Relaxed structures: Al3Sc(111) on Al-ended Ti2AlN(0001) (211 MAX structure)

The metal film is strained to fit the substrate, and the learned potential PET-MAD placed it. DFT then relaxed the substrate's upper half and the film's two nearest planes, with the rest of the film rigid.

The substrate's slab alone (30 Al, 30 N and 60 Ti atoms), relaxed in r2SCAN+rVV10:
120
Lattice="-7.4273 7.7187 0 -7.4273 -7.7187 0 0 0 31.8302" pbc="T T F"
Ti -7.429 -6.002 5.5
Ti -8.915 -3.429 5.5
Ti -5.944 -3.429 5.5
Ti -13.371 -0.856 5.5
Ti -10.4 -0.856 5.5
Ti -7.429 -0.856 5.5
Ti -4.458 -0.856 5.5
Ti -1.487 -0.856 5.5
Ti -11.886 1.717 5.5
Ti -8.915 1.717 5.5
Ti -5.944 1.717 5.5
Ti -2.973 1.717 5.5
Ti -10.4 4.29 5.5
Ti -7.429 4.29 5.5
Ti -4.458 4.29 5.5
N -8.915 -5.144 6.629
N -5.944 -5.144 6.629
N -10.4 -2.571 6.629
N -7.429 -2.571 6.629
N -4.459 -2.571 6.629
N -11.886 0.002 6.629
N -8.915 0.002 6.629
N -5.944 0.002 6.629
N -2.973 0.002 6.629
N -0.002 0.002 6.629
N -10.4 2.575 6.629
N -7.43 2.575 6.629
N -4.459 2.575 6.629
N -8.915 5.148 6.629
N -5.944 5.148 6.629
Ti -10.4 -4.287 7.791
Ti -7.429 -4.287 7.791
Ti -4.458 -4.287 7.791
Ti -11.886 -1.714 7.791
Ti -8.915 -1.714 7.791
Ti -5.944 -1.714 7.791
Ti -2.973 -1.714 7.791
Ti -13.371 0.859 7.791
Ti -10.4 0.859 7.791
Ti -7.429 0.859 7.791
Ti -4.458 0.859 7.791
Ti -1.487 0.859 7.791
Ti -8.915 3.432 7.791
Ti -5.944 3.432 7.791
Ti -7.429 6.005 7.791
Al -7.427 -6.003 10.035
Al -8.913 -3.431 10.035
Al -5.942 -3.431 10.035
Al -13.369 -0.858 10.035
Al -10.398 -0.858 10.035
Al -7.427 -0.858 10.035
Al -4.456 -0.858 10.035
Al -1.485 -0.858 10.035
Al -11.884 1.715 10.035
Al -8.913 1.715 10.035
Al -5.942 1.715 10.035
Al -2.971 1.715 10.035
Al -10.398 4.288 10.035
Al -7.427 4.288 10.035
Al -4.456 4.288 10.035
Ti -10.398 -4.288 12.27
Ti -7.427 -4.288 12.27
Ti -4.456 -4.288 12.27
Ti -11.884 -1.715 12.27
Ti -8.913 -1.715 12.27
Ti -5.942 -1.715 12.27
Ti -2.971 -1.715 12.27
Ti -13.369 0.858 12.27
Ti -10.398 0.858 12.27
Ti -7.427 0.858 12.27
Ti -4.456 0.858 12.27
Ti -1.486 0.858 12.27
Ti -8.913 3.43 12.27
Ti -5.942 3.43 12.27
Ti -7.427 6.003 12.27
N -8.913 -5.146 13.432
N -5.942 -5.146 13.432
N -10.398 -2.573 13.432
N -7.427 -2.573 13.432
N -4.456 -2.573 13.432
N -11.884 0 13.432
N -8.913 0 13.432
N -5.942 0 13.432
N -2.971 0 13.432
N 0 0 13.432
N -10.398 2.573 13.432
N -7.427 2.573 13.432
N -4.456 2.573 13.432
N -8.913 5.146 13.432
N -5.942 5.146 13.432
Ti -7.427 -6.003 14.613
Ti -8.913 -3.431 14.613
Ti -5.942 -3.431 14.613
Ti -13.369 -0.858 14.613
Ti -10.398 -0.858 14.613
Ti -7.427 -0.858 14.613
Ti -4.456 -0.858 14.613
Ti -1.485 -0.858 14.613
Ti -11.884 1.715 14.613
Ti -8.913 1.715 14.613
Ti -5.942 1.715 14.613
Ti -2.971 1.715 14.613
Ti -10.398 4.288 14.613
Ti -7.427 4.288 14.613
Ti -4.456 4.288 14.613
Al -10.398 -4.288 16.838
Al -7.427 -4.288 16.838
Al -4.456 -4.288 16.838
Al -11.884 -1.715 16.838
Al -8.913 -1.715 16.838
Al -5.942 -1.715 16.838
Al -2.971 -1.715 16.838
Al -13.369 0.858 16.838
Al -10.398 0.858 16.838
Al -7.427 0.858 16.838
Al -4.456 0.858 16.838
Al -1.485 0.858 16.838
Al -8.913 3.431 16.838
Al -5.942 3.431 16.838
Al -7.427 6.003 16.838

The strained film alone (48 Al and 16 Sc atoms), relaxed in r2SCAN+rVV10:
64
Lattice="-7.4273 7.7187 0 -7.4273 -7.7187 0 0 0 31.8302" pbc="T T F"
Al -9.893 -3.48 19.032
Al -8.11 -1.463 18.97
Al -6.18 0.379 19.032
Al -13.68 0.467 18.97
Al -11.75 2.309 19.032
Al -4.396 2.397 18.97
Al -9.966 4.326 18.97
Al -8.036 6.168 19.032
Sc -7.1 -4.351 19.143
Al -5.384 -2.273 19.116
Sc -3.387 -0.492 19.143
Al -10.955 -0.344 19.116
Sc -8.957 1.438 19.143
Al -1.67 1.586 19.116
Al -7.241 3.516 19.116
Sc -5.244 5.297 19.143
Al -5.915 -5.684 21.432
Al -6.92 -2.661 21.441
Al -2.202 -1.825 21.432
Al -12.491 -0.731 21.441
Al -7.772 0.105 21.432
Al -3.207 1.198 21.441
Al -8.777 3.128 21.441
Al -4.059 3.964 21.432
Al -8.753 -4.628 21.463
Sc -4.144 -3.67 21.477
Sc -9.714 -1.74 21.477
Al -5.039 -0.768 21.463
Sc -0.43 0.189 21.477
Al -10.61 1.161 21.463
Sc -6.001 2.119 21.477
Al -6.896 5.021 21.463
Al -7.545 -5.922 23.84
Al -5.688 -3.992 23.84
Al -8.473 -3.027 23.84
Al -11.259 -2.063 23.84
Al -3.831 -2.063 23.84
Sc -6.617 -1.098 23.84
Al -9.402 -0.133 23.84
Al -1.974 -0.133 23.84
Sc -12.187 0.832 23.84
Al -4.76 0.832 23.84
Al -7.545 1.797 23.84
Al -10.33 2.762 23.84
Sc -2.903 2.762 23.84
Al -5.688 3.726 23.84
Sc -8.473 4.691 23.84
Al -6.617 6.621 23.84
Sc -7.236 -4.314 26.195
Al -10.021 -3.349 26.195
Al -5.379 -2.384 26.195
Al -8.164 -1.419 26.195
Al -10.949 -0.455 26.195
Sc -3.522 -0.455 26.195
Al -13.734 0.51 26.195
Al -6.307 0.51 26.195
Sc -9.092 1.475 26.195
Al -1.665 1.475 26.195
Al -11.878 2.44 26.195
Al -4.45 2.44 26.195
Al -7.236 3.405 26.195
Al -10.021 4.37 26.195
Sc -5.379 5.334 26.195
Al -8.164 6.299 26.195
